Relaxed surfaces of GeFe2Co (F-43m)

Miller indices refer to the conventional cell with roughly a = 5.7 Å. A slab's termination, or an adsorbate's site, needn't be the most stable one. Unless it was free, the lattice is the bulk crystal's, which may come from another functional.

A (110) slab (6 Co, 12 Fe and 6 Ge atoms, net moment 38.9 μB), relaxed in r2SCAN:
24
Lattice="4.0246 0 0 0 5.6917 0 0 0 24.2016" pbc="T T F"
Fe 2.012 1.37 6.941
Ge 0 5.643 6.933
Fe 0 2.882 7.13
Co 2.012 4.264 7.131
Co 0 1.421 9.037
Fe 2.012 0.031 9.076
Ge 2.012 2.834 9.096
Fe 0 4.289 9.067
Ge 0 0.016 11.093
Fe 2.012 1.428 11.104
Fe 0 2.848 11.092
Co 2.012 4.278 11.084
Fe 2.012 0.002 13.109
Co 0 1.433 13.118
Ge 2.012 2.862 13.109
Fe 0 4.274 13.098
Fe 2.012 1.443 15.134
Fe 0 2.877 15.126
Ge 0 5.68 15.106
Co 2.012 4.267 15.164
Fe 2.012 0.036 17.072
Co 0 1.418 17.071
Ge 2.012 2.797 17.268
Fe 0 4.216 17.26

A (331) slab (8 Co, 16 Fe and 8 Ge atoms, net moment 52.2 μB), relaxed in r2SCAN with the first 12 atoms held:
32
Lattice="4.0246 0 0 2.0123 8.7715 0 0 0 24.2596" pbc="T T F"
Co 2.012 5.078 10.334
Fe 4.025 3.693 10.661
Fe 2.012 2.308 10.987
Ge 4.025 0.923 11.314
Co 4.025 8.31 11.64
Fe 2.012 6.925 11.967
Fe 4.025 5.54 12.293
Ge 2.012 4.155 12.619
Co 4.025 2.77 12.946
Fe 2.012 1.385 13.272
Fe 0 0 13.599
Ge 4.025 7.386 13.925
Fe 2.012 1.186 7.25
Ge 2.012 8.534 7.291
Co 4.025 7.372 7.829
Fe 2.012 6.023 8.113
Fe 4.025 4.596 8.266
Ge 2.012 3.259 8.668
Co 4.025 1.836 8.85
Fe 2.012 0.454 9.443
Fe 2.012 7.842 9.699
Ge 4.025 6.454 10.028
Co 2.012 6.003 14.304
Fe 4.025 4.653 14.516
Fe 2.012 3.222 14.934
Ge 4.025 1.725 15.415
Co 2.012 0.416 15.553
Fe 2.012 7.855 15.867
Fe 4.025 6.483 16.329
Co 4.025 3.758 16.687
Ge 2.012 5.11 16.696
Fe 2.012 2.347 17.056

A (111) slab (8 Co, 16 Fe and 8 Ge atoms, net moment 51.2 μB), relaxed in r2SCAN with the first 10 atoms held:
32
Lattice="4.0246 0 0 0 6.9709 0 0 0 27.2844" pbc="T T F"
Co 2.012 1.162 11.999
Co 0 4.647 11.999
Fe 0 0 12.821
Fe 2.012 3.485 12.821
Fe 0 2.324 13.642
Fe 2.012 5.809 13.642
Ge 2.012 1.162 14.464
Ge 0 4.647 14.464
Co 0 0 15.285
Co 2.012 3.485 15.285
Fe 0 4.655 7.297
Ge 0 0.084 7.927
Ge 2.012 3.342 7.858
Co 2.012 5.733 8.616
Co 0 2.359 8.677
Fe 2.012 1.14 9.427
Fe 0 4.656 9.62
Fe 2.012 3.457 10.346
Fe 0 0.019 10.351
Ge 2.012 5.813 11.126
Ge 0 2.32 11.152
Fe 0 2.31 16.125
Fe 2.012 5.82 16.079
Fe 0 4.672 16.934
Fe 2.012 1.137 16.982
Ge 2.012 3.475 17.666
Ge 0 0.026 17.918
Co 2.012 5.761 18.531
Co 0 2.406 18.762
Fe 2.012 1.05 19.313
Fe 0 4.753 19.305
Fe 2.012 3.506 20.167

A (210) slab (16 Co, 32 Fe and 16 Ge atoms, net moment 105.2 μB), relaxed in r2SCAN:
64
Lattice="5.6917 0 0 0 12.727 0 0 0 24.3216" pbc="T T F"
Ge 0.013 12.714 7.086
Fe 2.854 12.695 7.171
Fe 4.303 10.782 7.619
Fe 1.495 4.796 7.741
Co 1.443 10.85 7.77
Co 4.228 4.551 7.871
Ge 2.817 2.604 8.225
Ge 0.074 8.843 8.186
Fe 5.678 2.6 8.353
Fe 2.792 8.908 8.352
Fe 4.29 6.869 8.701
Fe 1.431 0.678 8.939
Co 4.251 0.669 8.948
Co 1.433 6.937 8.949
Fe 5.67 11.462 9.611
Fe 2.842 5.102 9.724
Ge 5.688 5.098 9.727
Ge 2.844 11.476 9.655
Co 1.419 3.179 10.23
Fe 4.268 3.158 10.246
Fe 1.415 9.527 10.212
Co 4.264 9.517 10.163
Ge 2.858 7.596 10.821
Fe 5.67 7.619 10.822
Ge 0.002 1.253 10.899
Fe 2.84 1.282 10.882
Co 1.414 12.083 11.531
Fe 4.265 12.094 11.529
Fe 1.414 5.747 11.599
Co 4.261 5.73 11.607
Fe 2.851 10.18 12.132
Ge 5.671 10.184 12.127
Fe 0.005 3.82 12.189
Ge 2.826 3.816 12.195
Co 1.415 8.27 12.714
Fe 4.26 8.252 12.723
Fe 1.419 1.906 12.792
Co 4.26 1.916 12.791
Ge 2.848 0.019 13.423
Fe 5.686 12.717 13.439
Ge 0.013 6.404 13.501
Fe 2.824 6.381 13.5
Fe 4.261 4.473 14.109
Fe 1.422 10.842 14.076
Co 4.265 10.821 14.091
Co 1.418 4.483 14.159
Ge 2.842 8.902 14.595
Fe 5.688 8.898 14.597
Fe 2.824 2.538 14.71
Ge 5.689 2.523 14.667
Co 1.405 0.603 15.374
Fe 4.277 0.594 15.383
Co 4.279 7.063 15.372
Fe 1.444 7.131 15.621
Fe 5.638 5.092 15.97
Fe 2.832 11.4 15.968
Ge 2.92 5.157 16.136
Ge 5.663 11.395 16.097
Co 1.382 9.449 16.45
Co 4.289 3.149 16.551
Fe 4.341 9.204 16.581
Fe 1.457 3.218 16.703
Fe 0.008 1.304 17.151
Ge 2.859 1.285 17.235
